Relaxed structures: Fm-3m VN(100) on Pm-3m BaSnO3(100)

2 cells of VN(100) on 1 of BaSnO3(100), with [010] along [010]; the film is strained by +0.6% and +0.6% in the plane and −0.1% along its normal. The learned potential PET-MAD placed the film on the substrate, for up to three pairs of terminations. DFT then relaxed up to 6 Å on each side of the interface, with the rest of the substrate held and the rest of the film rigid, and the same atoms of each slab alone.

The interface (5 Ba, 12 N, 15 O, 5 Sn and 12 V atoms), relaxed in r2SCAN+rVV10:
49
Lattice="4.1233 0 0 0 4.1233 0 0 0 44.8" pbc="T T F"
O 2.059 2.06 6.902
Ba 0.001 4.122 7.026
Sn 2.061 2.059 8.941
O 0 2.06 8.962
O 2.062 4.122 8.963
O 2.061 2.062 11.012
Ba 4.121 4.12 11.041
O 2.062 0 13.075
O 0 2.062 13.075
Sn 2.062 2.062 13.075
Ba 0 0 15.136
O 2.062 2.062 15.136
O 2.062 0 17.198
O 0 2.062 17.198
Sn 2.062 2.062 17.198
Ba 0 0 19.26
O 2.062 2.062 19.26
Sn 2.063 2.062 21.31
O 2.065 0 21.355
O 0.002 2.064 21.356
Ba 0.001 0 23.425
O 2.064 2.06 23.38
Sn 2.062 2.058 25.395
O 2.114 0.005 25.542
O 0.008 2.111 25.547
N 2.09 2.089 27.493
N 0.103 0.087 27.707
V 4.087 2.225 27.741
V 2.179 4.092 27.745
V 2.351 2.294 29.512
V 0.183 0.039 29.735
N 2.229 0.183 29.703
N 0.235 2.146 29.681
N 2.219 2.197 31.641
V 2.047 0.086 31.714
V 0.177 2.326 31.69
N 0.045 0.225 31.754
V 0.172 0.152 33.71
N 2.234 0.152 33.71
N 0.172 2.214 33.71
V 2.234 2.214 33.71
N 0.182 0.151 35.739
N 2.243 2.212 35.739
V 2.242 0.15 35.84
V 0.18 2.211 35.84
V 0.172 0.152 37.642
V 2.233 2.214 37.642
N 2.238 0.154 37.882
N 0.177 2.215 37.882

The strained slab of Fm-3m VN(100) alone (12 N and 12 V atoms), relaxed in r2SCAN+rVV10:
24
Lattice="4.1233 0 0 0 4.1233 0 0 0 24" pbc="T T F"
N 0.103 0.012 6.83
N 2.183 2.076 6.825
V 2.129 0.052 7.089
V 0.153 2.061 7.084
V 0.23 0.09 8.935
V 2.072 1.938 8.919
N 0.05 2.123 8.972
N 2.252 4.039 8.972
N 0.062 0.046 10.985
N 2.22 2.034 10.982
V 0.204 2.143 11.043
V 2.081 4.076 11.023
N 0.111 2.057 13.012
V 2.173 2.057 13.012
V 0.111 4.119 13.012
N 2.173 4.119 13.012
N 2.182 2.056 15.041
N 0.12 4.117 15.041
V 0.119 2.055 15.142
V 2.181 4.116 15.142
V 2.172 2.057 16.944
V 0.111 4.119 16.944
N 0.115 2.059 17.184
N 2.177 4.12 17.184
